Relaxed surfaces of Hf2GaC (P63/mmc)

Miller indices refer to the conventional cell with roughly a = 3.2 Å, c = 13.9 Å. A slab's termination, or an adsorbate's site, needn't be the most stable one. Unless it was free, the lattice is the bulk crystal's, which may come from another functional.

A (0001) slab (2 C, 2 Ga and 4 Hf atoms), relaxed in r2SCAN+rVV10 with the first 3 atoms held:
8
Lattice="3.2695 0 0 -1.6348 2.8315 0 0 0 26.66" pbc="T T F"
C 0 0 10.972
Hf 0 1.888 12.217
Ga 1.635 0.944 14.443
Ga 0 1.888 7.531
Hf 1.635 0.944 9.699
Hf 0 1.888 16.668
C 0 0 17.915
Hf 1.635 0.944 19.168

A (10-10) slab (8 C, 8 Ga and 16 Hf atoms), relaxed in r2SCAN+rVV10:
32
Lattice="3.2695 0 0 0 13.8866 0 0 0 27.2698" pbc="T T F"
Ga 1.635 3.472 7.959
Hf 0 1.208 8.551
Hf 0 5.735 8.551
C 1.635 6.996 9.358
C 1.635 13.833 9.358
Ga 0 3.472 10.311
Hf 0 8.193 10.372
Hf 0 12.637 10.372
Hf 1.635 1.282 11.285
Hf 1.635 5.661 11.285
Ga 1.635 10.415 11.331
C 0 0.009 12.213
C 0 6.934 12.213
Hf 1.635 8.172 13.158
Hf 1.635 12.658 13.158
Ga 1.635 3.472 13.254
Ga 0 10.415 14.016
Hf 0 1.229 14.112
Hf 0 5.714 14.112
C 1.635 6.953 15.057
C 1.635 13.877 15.057
Ga 0 3.472 15.939
Hf 0 8.225 15.985
Hf 0 12.605 15.985
Hf 1.635 1.249 16.898
Hf 1.635 5.694 16.898
Ga 1.635 10.415 16.959
C 0 0.053 17.912
C 0 6.89 17.912
Hf 1.635 8.151 18.719
Hf 1.635 12.679 18.719
Ga 0 10.415 19.311

A (10-11) slab (8 C, 8 Ga and 16 Hf atoms), relaxed in r2SCAN+rVV10 with the first 13 atoms held:
32
Lattice="3.2695 0 0 1.6348 14.1723 0 0 0 27.04" pbc="T T F"
C 3.27 5.672 11.448
Ga 1.635 2.082 11.679
Hf 1.635 13.884 12.159
Hf 1.635 6.703 12.622
C 3.27 12.475 12.835
Hf 3.27 4.075 13.049
Hf 1.635 11.067 13.511
Ga 3.27 8.696 13.991
C 1.635 5.106 14.222
Ga 3.27 1.516 14.454
Hf 3.27 13.318 14.934
Hf 3.27 6.138 15.396
C 1.635 11.909 15.61
Hf 3.27 5.12 7.746
C 1.635 6.253 8.594
Ga 3.27 2.537 9.074
Hf 1.635 0.244 9.481
Hf 3.27 7.24 9.87
C 1.635 13.013 9.995
Hf 1.635 4.606 10.298
Hf 3.27 11.633 10.762
Ga 1.635 9.249 11.233
Hf 1.635 3.528 15.883
Hf 3.27 10.491 16.289
Ga 1.635 8.139 16.767
Ga 1.635 0.973 17.035
C 3.27 4.601 17.054
Hf 1.635 12.782 17.669
Hf 1.635 5.621 18.11
C 3.27 11.421 18.43
Hf 1.635 10.019 18.968
Ga 3.27 7.714 19.12

A (20-21) slab (16 C, 16 Ga and 32 Hf atoms), relaxed in r2SCAN+rVV10 with the first 28 atoms held:
64
Lattice="3.2695 0 0 1.6348 27.9171 0 0 0 28.1544" pbc="T T F"
Hf 1.635 19.005 11.725
Ga 1.635 2.784 11.969
C 3.27 13.241 12.086
Ga 1.635 23.698 12.204
Hf 1.635 7.476 12.447
Hf 3.27 0.473 12.682
C 3.27 20.148 12.791
Hf 1.635 11.906 12.899
Hf 3.27 4.903 13.134
Ga 1.635 16.599 13.377
C 3.27 27.056 13.495
Ga 3.27 9.595 13.612
Hf 1.635 21.291 13.856
Hf 3.27 14.288 14.091
C 1.635 6.046 14.199
Hf 1.635 25.721 14.307
Hf 3.27 18.718 14.542
Ga 3.27 2.496 14.786
C 1.635 12.953 14.903
Ga 3.27 23.41 15.021
Hf 3.27 7.189 15.264
Hf 1.635 0.186 15.499
C 1.635 19.861 15.607
Hf 3.27 11.619 15.716
Hf 1.635 4.616 15.951
Ga 3.27 16.311 16.194
C 1.635 26.768 16.312
Ga 1.635 9.308 16.429
Hf 3.27 5.422 7.764
Ga 1.635 17.128 8.203
C 1.635 6.637 8.493
Hf 3.27 14.816 8.565
Hf 3.27 19.324 9.018
C 1.635 13.47 9.228
Ga 3.27 2.985 9.343
Hf 3.27 7.742 9.664
C 1.635 20.504 9.939
Hf 1.635 0.74 9.963
Hf 3.27 12.181 10.118
Hf 1.635 5.166 10.351
Ga 3.27 16.895 10.557
C 1.635 27.314 10.616
Ga 1.635 9.868 10.828
Hf 3.27 21.591 11.073
Hf 1.635 14.596 11.278
C 3.27 6.349 11.405
Hf 3.27 26.011 11.513
Hf 3.27 21.026 16.67
Hf 1.635 14.023 16.873
C 3.27 5.796 17.04
Hf 3.27 25.417 17.125
Hf 1.635 18.428 17.324
Ga 1.635 2.208 17.409
C 3.27 12.735 17.768
Ga 1.635 23.125 17.84
Hf 1.635 6.903 17.997
Hf 1.635 27.83 18.28
Hf 1.635 11.392 18.429
C 3.27 19.515 18.455
Ga 3.27 9.097 18.807
C 3.27 26.543 19.166
Hf 1.635 20.695 19.377
Hf 1.635 25.197 19.838
Ga 3.27 22.889 20.189

A (0001) slab (8 C, 8 Ga and 16 Hf atoms), relaxed in r2SCAN+rVV10 with the first 12 atoms held:
32
Lattice="6.5391 0 0 -3.2695 5.663 0 0 0 26.66" pbc="T T F"
C 0 0 10.972
C 3.27 0 10.972
C -1.635 2.831 10.972
C 1.635 2.831 10.972
Hf 0 1.888 12.217
Hf 3.27 1.888 12.217
Hf -1.635 4.719 12.217
Hf 1.635 4.719 12.217
Ga 1.635 0.944 14.443
Ga 4.904 0.944 14.443
Ga 0 3.775 14.443
Ga 3.27 3.775 14.443
Ga -1.635 4.719 7.369
Ga 3.316 1.004 7.495
Ga -0.789 2.289 7.495
Ga 2.377 5.202 7.495
Hf 1.603 0.933 9.681
Hf 0.006 3.808 9.681
Hf 3.295 3.753 9.681
Hf 4.904 0.944 9.792
Hf 0 1.887 16.671
Hf 3.27 1.888 16.671
Hf -1.635 4.719 16.67
Hf 1.634 4.719 16.671
C 0 0 17.916
C 3.269 0 17.916
C -1.634 2.831 17.916
C 1.635 2.831 17.916
Hf 1.634 0.944 19.169
Hf 4.904 0.944 19.17
Hf 0.001 3.776 19.169
Hf 3.269 3.775 19.169
